Relaxed structures from a DFT study of gaseous MoCl3(OiPr); name: trichloro(isopropoxo)molybdenum

They can include metastable forms and fragments. An ion may have rearranged or come apart. Learned potentials proposed many of the starting structures.

The cation of MoCl3(OiPr) (3 C, 3 Cl, 7 H, 1 Mo and 1 O atoms, charge +1, doublet), relaxed in ωB97X-D3(BJ):
15
pbc="F F F"
Mo -0.59 -1.493 1.615
Cl -1.41 -1.7 3.617
Cl 1.524 -2.047 1.618
Cl -1.464 -2.99 0.286
C -0.326 -0.033 -1.57
C -0.278 0.873 -0.362
C 1.068 1.483 -0.044
O -0.679 0.069 0.853
H -1.318 -0.489 -1.697
H 0.443 -0.821 -1.511
H -0.118 0.573 -2.466
H -1.073 1.632 -0.389
H 1.847 0.71 0.043
H 1.345 2.154 -0.871
H 1.031 2.079 0.879

The anion of MoCl3(OiPr) (3 C, 3 Cl, 7 H, 1 Mo and 1 O atoms, charge -1, quartet), relaxed in ωB97X-D3(BJ):
15
pbc="F F F"
Mo -2.102 -1.043 -0.591
Cl -1.698 -3.305 -0.958
Cl -2.272 -1.151 1.805
Cl -3.17 -0.52 -2.67
C 1.187 -0.68 0.442
C 0.253 0.524 0.35
C 0.993 1.801 -0.043
O -0.753 0.291 -0.622
H 1.651 -0.875 -0.539
H 0.624 -1.576 0.744
H 1.984 -0.504 1.185
H -0.226 0.671 1.336
H 1.763 2.056 0.705
H 1.48 1.671 -1.024
H 0.286 2.642 -0.121

The neutral form of MoCl2(OiPr) (3 C, 2 Cl, 7 H, 1 Mo and 1 O atoms, quartet), relaxed in ωB97X-D3(BJ):
14
pbc="F F F"
Mo -1.423 1.855 0.043
Cl -3.545 1.6 0.816
Cl -0.935 2.87 -1.93
C 1.771 -0.233 -0.075
C 0.431 -0.355 0.634
C -0.592 -1.162 -0.157
O -0.061 0.972 0.903
H 1.64 0.246 -1.059
H 2.468 0.376 0.52
H 2.219 -1.228 -0.228
H 0.574 -0.819 1.625
H -0.239 -2.195 -0.298
H -0.746 -0.726 -1.161
H -1.56 -1.202 0.367

The cation of MoCl2(OiPr) (3 C, 2 Cl, 7 H, 1 Mo and 1 O atoms, charge +1, triplet), relaxed in ωB97X-D3(BJ):
14
pbc="F F F"
Mo -0.675 1.58 -1.954
Cl -0.074 0.977 -3.975
Cl -1.434 3.631 -1.801
C 0.402 0.323 1.642
C -0.314 -0.432 0.544
C 0.418 -1.623 -0.031
O -0.536 0.543 -0.578
H -0.17 1.204 1.966
H 0.51 -0.349 2.507
H 1.409 0.63 1.32
H -1.346 -0.683 0.831
H 1.425 -1.341 -0.374
H 0.527 -2.378 0.762
H -0.143 -2.081 -0.859

The anion of MoCl2(OiPr) (3 C, 2 Cl, 7 H, 1 Mo and 1 O atoms, charge -1, quintet), relaxed in ωB97X-D3(BJ):
14
pbc="F F F"
Mo -0.822 -1.898 1.756
Cl -1.798 -2.698 -0.31
Cl -0.394 -2.34 4.09
C 0.916 -0.334 -1.076
C -0.187 0.323 -0.242
C -0.021 1.844 -0.195
O -0.181 -0.165 1.072
H 0.755 -1.422 -1.112
H 1.9 -0.135 -0.618
H 0.923 0.049 -2.112
H -1.157 0.093 -0.729
H -0.828 2.294 0.404
H 0.94 2.102 0.28
H -0.045 2.285 -1.208
